Relaxed crystal structures

C4H4N2Br2 (P-1), relaxed in r2SCAN+D4:
{"group": "P-1", "cell": {"a": 7.41, "b": 7.529, "c": 12.249, "alpha": 73.78, "beta": 80.13, "gamma": 86.18}, "sites": [["C", "2i", 0.0198, 0.2557, 0.4549], ["C", "2i", 0.0405, 0.2938, 0.6226], ["C", "2i", 0.199, 0.2737, 0.4645], ["C", "2i", 0.2607, 0.8083, 0.9628], ["C", "2i", 0.2595, 0.9804, 0.9809], ["C", "2i", 0.279, 0.7403, 0.411], ["C", "2i", 0.3204, -0.0012, 0.7974], ["C", "2i", 0.3141, 0.3016, 0.8454], ["H", "2i", -0.003, 0.3083, 0.7085], ["H", "2i", 0.1903, 0.3628, 0.8832], ["H", "2i", 0.315, 0.7193, 0.3256], ["H", "2i", 0.3247, 0.8755, 0.4099], ["H", "2i", 0.3439, 0.6327, 0.4724], ["H", "2i", 0.3332, 0.3555, 0.7522], ["H", "2i", 0.3486, 0.0616, 0.7058], ["H", "2i", 0.4308, 0.3365, 0.8782], ["N", "2i", 0.0812, 0.7307, 0.4425], ["N", "2i", 0.2114, 0.2975, 0.5688], ["N", "2i", 0.2987, 0.8203, 0.8488], ["N", "2i", 0.2975, 0.1021, 0.8733], ["Br", "2i", 0.0857, 0.7695, 0.6666], ["Br", "2i", 0.2158, 0.5838, 0.0759], ["Br", "2i", 0.2142, 0.0562, 0.1148], ["Br", "2i", 0.4015, 0.2719, 0.3505]]}

(C2H3N)2(Br2) (C2/m), relaxed in vdW-DF2:
{"group": "C2/m", "cell": {"a": 14.108, "b": 6.115, "c": 5.191, "beta": 112.64}, "sites": [["Br", "4i", 0.0717, 0, 0.9256], ["N", "4i", 0.2358, 0, 0.7465], ["C", "4i", 0.2958, 0, 0.6444], ["C", "4i", 0.3713, 0, 0.5155], ["H", "4i", 0.3318, 0, 0.2882], ["H", "8j", 0.4192, 0.1462, 0.5796]]}

(C2H8N)2(Br2)Br2 (C2/m), relaxed in r2SCAN+D4:
{"group": "C2/m", "cell": {"a": 21.628, "b": 5.946, "c": 5.324, "beta": 114.28}, "sites": [["Br", "4i", 0.052, 0, 0.9604], ["Br", "4i", 0.1811, 0, 0.8902], ["N", "4i", 0.1559, 0.5, 0.6068], ["C", "4i", 0.081, 0.5, 0.5059], ["C", "4i", 0.1804, 0.5, 0.3845], ["H", "8j", 0.1748, 0.359, 0.7287], ["H", "4i", 0.0684, 0.5, 0.6835], ["H", "8j", 0.0612, 0.3491, 0.3837], ["H", "4i", 0.2355, 0.5, 0.479], ["H", "8j", 0.1618, 0.3493, 0.2601]]}

(C2H8N)2(Br2)Br2 (C2/m), relaxed in vdW-DF2:
{"group": "C2/m", "cell": {"a": 22.431, "b": 6.033, "c": 5.441, "beta": 113.53}, "sites": [["Br", "4i", 0.0532, 0, 0.9594], ["Br", "4i", 0.1833, 0, 0.8971], ["N", "4i", 0.1529, 0.5, 0.5964], ["C", "4i", 0.0796, 0.5, 0.493], ["C", "4i", 0.1791, 0.5, 0.38], ["H", "8j", 0.1705, 0.3607, 0.716], ["H", "4i", 0.0665, 0.5, 0.6655], ["H", "8j", 0.0613, 0.351, 0.3735], ["H", "4i", 0.232, 0.5, 0.4772], ["H", "8j", 0.162, 0.351, 0.259]]}

(C2H8N)2(Br2)Br2 (P-1), relaxed in r2SCAN+D4:
{"group": "P-1", "cell": {"a": 7.478, "b": 7.681, "c": 6.015, "alpha": 66.55, "beta": 77.77, "gamma": 88.86}, "sites": [["Br", "2i", 0.173, 0.751, 0.2218], ["Br", "2i", 0.402, 0.923, 0.7119], ["N", "2i", 0.1979, 0.2299, -0.0129], ["C", "2i", 0.1209, 0.2548, 0.22], ["C", "2i", 0.3379, 0.3817, 0.8068], ["H", "2i", 0.249, 0.0977, 0.0316], ["H", "2i", 0.0892, 0.2266, -0.0953], ["H", "2i", 0.0061, 0.1502, 0.3268], ["H", "2i", 0.3909, 0.3464, 0.6483], ["H", "2i", 0.2271, 0.2354, 0.3244], ["H", "2i", 0.0752, 0.3977, 0.1739], ["H", "2i", 0.4489, 0.388, -0.1052], ["H", "2i", 0.274, 0.5163, 0.7481]]}

(C2H8N)2(Br2)Br2 (Pmna), relaxed in r2SCAN+D4:
{"group": "Pmna", "cell": {"a": 5.961, "b": 5.251, "c": 19.9}, "sites": [["Br", "4h", 0, 0.8759, 0.0522], ["Br", "4h", 0, 0.5961, 0.1818], ["N", "4h", 0, 0.3607, 0.3455], ["C", "4h", 0, 0.3793, 0.4197], ["C", "4h", 0, 0.0956, 0.3198], ["H", "8i", 0.141, 0.4535, 0.3273], ["H", "4h", 0, 0.5797, 0.4334], ["H", "8i", 0.1505, 0.2874, 0.4389], ["H", "4h", 0, 0.1012, 0.2652], ["H", "8i", 0.1505, 0.9998, 0.3377]]}
